Relaxed structures: P63/mmc AlTi4N3(0001) on F-43m InAs(111)A

9 cells of AlTi4N3(0001) on 4 of InAs(111)A, with [2-1-10] along [10-1]; the film is strained by −3.6% and −3.6% in the plane and +2.4% along its normal. The learned potential PET-MAD placed the film on the substrate, for up to three pairs of terminations. DFT then relaxed up to 6 Å on each side of the interface, with the rest of the substrate held and the rest of the film rigid, and the same atoms of each slab alone.

The interface (9 Al, 28 As, 28 In, 27 N and 36 Ti atoms), relaxed in r2SCAN+rVV10:
128
Lattice="8.6093 0 0 -4.3047 7.4559 0 0 0 48" pbc="T T F"
In 0.003 7.455 6.597
As 0 2.475 7.627
As 4.303 2.349 8.106
As -2.032 6.274 8.107
As 2.045 6.272 8.104
In 0.004 0.141 8.803
In -2.024 3.646 8.8
In 2.021 3.648 8.805
In 0.009 7.454 9.447
As -2.154 3.729 11.502
As 2.155 3.73 11.504
As 4.305 7.451 11.502
As 4.305 0.002 11.935
In 2.152 1.243 12.462
In 6.457 1.243 12.462
In 0 4.971 12.462
In 4.305 4.971 12.462
As 2.152 1.243 15.098
As 6.457 1.243 15.098
As 0 4.971 15.098
As 4.305 4.971 15.098
In 0 2.485 15.976
In 4.305 2.485 15.976
In -2.152 6.213 15.976
In 2.152 6.213 15.976
As 0 2.485 18.612
As 4.305 2.485 18.612
As -2.152 6.213 18.612
As 2.152 6.213 18.612
In 0 0 19.491
In 4.305 0 19.491
In -2.152 3.728 19.491
In 2.152 3.728 19.491
As 0 0 22.127
As 4.305 0 22.127
As -2.152 3.728 22.127
As 2.152 3.728 22.127
In 2.152 1.243 23.006
In 6.457 1.243 23.006
In 0 4.971 23.006
In 4.305 4.971 23.006
As 2.206 1.204 25.629
As 6.422 1.218 25.627
As -0.002 5.008 25.625
As 4.297 4.966 25.662
In 0.013 2.475 26.218
In 4.311 2.494 26.601
In -2.166 6.191 26.6
In 2.158 6.204 26.601
In 4.311 2.077 29.343
In -1.811 6.378 29.343
In 1.736 6.428 29.333
As 1.443 1.626 29.68
As 7.178 1.624 29.662
As 0.008 4.115 29.659
As 4.272 4.967 29.892
Ti -0.02 0.842 31.785
Ti 2.836 0.824 31.756
Ti 5.736 0.83 31.76
Ti -1.446 3.295 31.766
Ti 1.392 3.288 31.784
Ti -0.024 5.765 31.76
Ti 4.285 3.294 31.911
Ti -2.883 5.789 31.91
Ti 2.841 5.791 31.899
N 1.418 1.642 32.993
N 4.279 1.627 32.998
N 7.144 1.647 32.997
N -0.028 4.137 32.996
N 2.839 4.128 32.989
N 5.722 4.128 32.993
N -1.443 6.628 32.998
N 1.388 6.63 32.991
N 4.28 6.624 32.989
Ti -0.026 2.476 34.222
Ti 2.834 2.479 34.229
Ti 5.716 2.486 34.227
Ti -1.468 4.954 34.227
Ti 1.413 4.959 34.221
Ti 4.275 4.963 34.244
Ti -0.025 7.446 34.187
Ti 2.848 7.443 34.221
Ti -2.904 7.453 34.23
N -0.032 0.823 35.511
N 2.844 0.819 35.513
N 5.709 0.821 35.51
N -1.464 3.306 35.515
N 1.402 3.307 35.511
N 4.273 3.3 35.513
N -2.895 5.797 35.513
N -0.03 5.792 35.51
N 2.832 5.796 35.517
Ti 1.402 1.651 36.783
Ti 4.272 1.651 36.783
Ti 7.142 1.651 36.783
Ti -0.033 4.136 36.783
Ti 2.837 4.136 36.783
Ti 5.707 4.136 36.783
Ti -1.467 6.621 36.783
Ti 1.402 6.621 36.783
Ti 4.272 6.621 36.783
N -0.03 2.479 38.012
N 2.84 2.479 38.012
N 5.71 2.479 38.012
N -1.465 4.964 38.012
N 1.405 4.964 38.012
N 4.275 4.964 38.012
N -2.9 7.45 38.012
N -0.03 7.45 38.012
N 2.84 7.45 38.012
Ti -0.03 0.821 39.205
Ti 2.84 0.821 39.205
Ti 5.709 0.821 39.205
Ti -1.465 3.307 39.205
Ti 1.405 3.307 39.205
Ti 4.274 3.307 39.205
Ti -2.9 5.792 39.205
Ti -0.03 5.792 39.205
Ti 2.84 5.792 39.205
Al 1.403 1.646 41.457
Al 4.273 1.646 41.457
Al 7.143 1.646 41.457
Al -0.032 4.131 41.457
Al 2.838 4.131 41.457
Al 5.708 4.131 41.457
Al -1.467 6.617 41.457
Al 1.403 6.617 41.457
Al 4.273 6.617 41.457

The strained slab of P63/mmc AlTi4N3(0001) alone (9 Al, 27 N and 36 Ti atoms), relaxed in r2SCAN+rVV10:
72
Lattice="8.6093 0 0 -4.3047 7.4559 0 0 0 23.04" pbc="T T F"
Ti -0.02 0.815 6.727
Ti 2.85 0.814 6.727
Ti 5.719 0.814 6.727
Ti -1.455 3.3 6.727
Ti 1.415 3.3 6.727
Ti 4.285 3.3 6.727
Ti -2.89 5.785 6.727
Ti -0.02 5.785 6.727
Ti 2.85 5.785 6.727
N 1.417 1.642 7.885
N 4.286 1.642 7.885
N 7.156 1.642 7.885
N -0.018 4.127 7.885
N 2.851 4.127 7.885
N 5.721 4.127 7.885
N -1.453 6.613 7.885
N 1.416 6.613 7.885
N 4.286 6.613 7.885
Ti -0.016 2.469 9.115
Ti 2.854 2.469 9.115
Ti 5.723 2.469 9.115
Ti -1.451 4.954 9.115
Ti 1.419 4.954 9.115
Ti 4.289 4.954 9.115
Ti -2.886 7.44 9.115
Ti -0.016 7.44 9.115
Ti 2.854 7.44 9.115
N -0.022 0.816 10.408
N 2.848 0.816 10.408
N 5.718 0.816 10.408
N -1.457 3.301 10.408
N 1.413 3.301 10.408
N 4.283 3.301 10.408
N -2.892 5.786 10.408
N -0.022 5.786 10.408
N 2.848 5.786 10.408
Ti 1.413 1.644 11.678
Ti 4.283 1.644 11.678
Ti 7.153 1.644 11.678
Ti -0.022 4.129 11.678
Ti 2.848 4.129 11.678
Ti 5.718 4.129 11.678
Ti -1.456 6.614 11.678
Ti 1.413 6.614 11.678
Ti 4.283 6.614 11.678
N -0.019 2.472 12.906
N 2.851 2.472 12.906
N 5.721 2.472 12.906
N -1.454 4.957 12.906
N 1.416 4.957 12.906
N 4.286 4.957 12.906
N -2.889 7.443 12.906
N -0.019 7.443 12.906
N 2.851 7.443 12.906
Ti -0.019 0.814 14.1
Ti 2.85 0.814 14.1
Ti 5.72 0.814 14.1
Ti -1.454 3.299 14.1
Ti 1.416 3.299 14.1
Ti 4.285 3.299 14.1
Ti -2.889 5.785 14.1
Ti -0.019 5.785 14.1
Ti 2.85 5.785 14.1
Al 1.414 1.639 16.352
Al 4.284 1.639 16.352
Al 7.154 1.639 16.352
Al -0.021 4.124 16.352
Al 2.849 4.124 16.352
Al 5.719 4.124 16.352
Al -1.456 6.61 16.352
Al 1.414 6.61 16.352
Al 4.284 6.61 16.352

The interface (9 Al, 28 As, 28 In, 27 N and 36 Ti atoms), relaxed in r2SCAN+rVV10:
128
Lattice="8.6093 0 0 -4.3047 7.4559 0 0 0 50.4" pbc="T T F"
As 4.307 2.415 7.596
As -2.089 6.244 7.595
As 2.097 6.245 7.596
In 2.574 3.971 8.773
In 6.053 3.959 8.764
In 4.309 6.977 8.764
In 0.003 7.455 8.761
As 0 0.017 11.356
As -2.137 3.715 11.36
As 2.136 3.714 11.362
As 0 7.451 11.391
In 2.167 1.229 12.244
In 6.443 1.23 12.245
In -0.002 4.984 12.245
In 4.304 4.97 12.255
As 2.152 1.243 14.88
As 6.457 1.243 14.88
As 0 4.971 14.88
As 4.305 4.971 14.88
In 0 2.485 15.759
In 4.305 2.485 15.759
In -2.152 6.213 15.759
In 2.152 6.213 15.759
As 0 2.485 18.395
As 4.305 2.485 18.395
As -2.152 6.213 18.395
As 2.152 6.213 18.395
In 0 0 19.274
In 4.305 0 19.274
In -2.152 3.728 19.274
In 2.152 3.728 19.274
As 0 0 21.91
As 4.305 0 21.91
As -2.152 3.728 21.91
As 2.152 3.728 21.91
In 2.152 1.243 22.788
In 6.457 1.243 22.788
In 0 4.971 22.788
In 4.305 4.971 22.788
As 2.152 1.243 25.424
As 6.457 1.243 25.424
As 0 4.971 25.424
As 4.305 4.971 25.424
In -2.153 6.213 25.935
In -0.07 2.445 26.385
In 4.38 2.443 26.386
In 2.153 6.295 26.385
As -0.116 2.426 28.991
As 4.482 2.4 28.999
In 2.2 3.717 28.957
As 2.17 6.368 28.992
In 4.612 0.161 30.616
In 8.334 0.184 30.609
In 6.482 3.42 30.617
As -2.129 6.227 31.119
As 1.963 3.849 31.455
Ti -0.678 2.08 33.119
Ti 2.188 7.046 33.121
Ti 2.196 2.071 33.239
Ti 5.077 2.067 33.192
Ti -2.13 4.569 33.235
Ti 3.631 4.559 33.235
Ti -3.559 7.053 33.207
Ti -0.694 7.056 33.236
Ti 0.718 4.585 33.284
N 2.178 0.403 34.382
N 5.076 0.431 34.367
N 7.901 0.437 34.35
N 0.746 2.9 34.383
N 3.629 2.904 34.353
N 6.494 2.885 34.366
N -0.728 5.418 34.409
N 2.191 5.401 34.382
N 5.068 5.408 34.381
Ti 0.749 1.255 35.598
Ti 3.616 1.266 35.613
Ti 6.49 1.252 35.594
Ti -0.702 3.732 35.615
Ti 2.186 3.737 35.626
Ti 5.04 3.733 35.612
Ti -2.136 6.231 35.632
Ti 0.746 6.239 35.615
Ti 3.616 6.221 35.598
N -0.694 2.084 36.894
N 2.175 2.081 36.898
N 5.052 2.082 36.897
N -2.128 4.569 36.901
N 0.741 4.57 36.895
N 3.614 4.574 36.898
N -3.568 7.058 36.9
N -0.692 7.056 36.901
N 2.177 7.056 36.894
Ti 2.174 0.429 38.171
Ti 5.044 0.429 38.171
Ti 7.913 0.429 38.171
Ti 0.739 2.915 38.171
Ti 3.609 2.915 38.171
Ti 6.478 2.915 38.171
Ti -0.696 5.4 38.171
Ti 2.174 5.4 38.171
Ti 5.043 5.4 38.171
N 0.741 1.258 39.4
N 3.611 1.258 39.4
N 6.481 1.258 39.4
N -0.693 3.743 39.4
N 2.176 3.743 39.4
N 5.046 3.743 39.4
N -2.128 6.228 39.4
N 0.741 6.228 39.4
N 3.611 6.228 39.4
Ti -0.694 2.085 40.593
Ti 2.176 2.085 40.593
Ti 5.046 2.085 40.593
Ti -2.129 4.57 40.593
Ti 0.741 4.57 40.593
Ti 3.611 4.57 40.593
Ti -3.563 7.056 40.593
Ti -0.694 7.056 40.593
Ti 2.176 7.056 40.593
Al 2.174 0.425 42.845
Al 5.044 0.425 42.845
Al 7.914 0.425 42.845
Al 0.739 2.91 42.845
Al 3.609 2.91 42.845
Al 6.479 2.91 42.845
Al -0.695 5.395 42.845
Al 2.174 5.395 42.845
Al 5.044 5.395 42.845
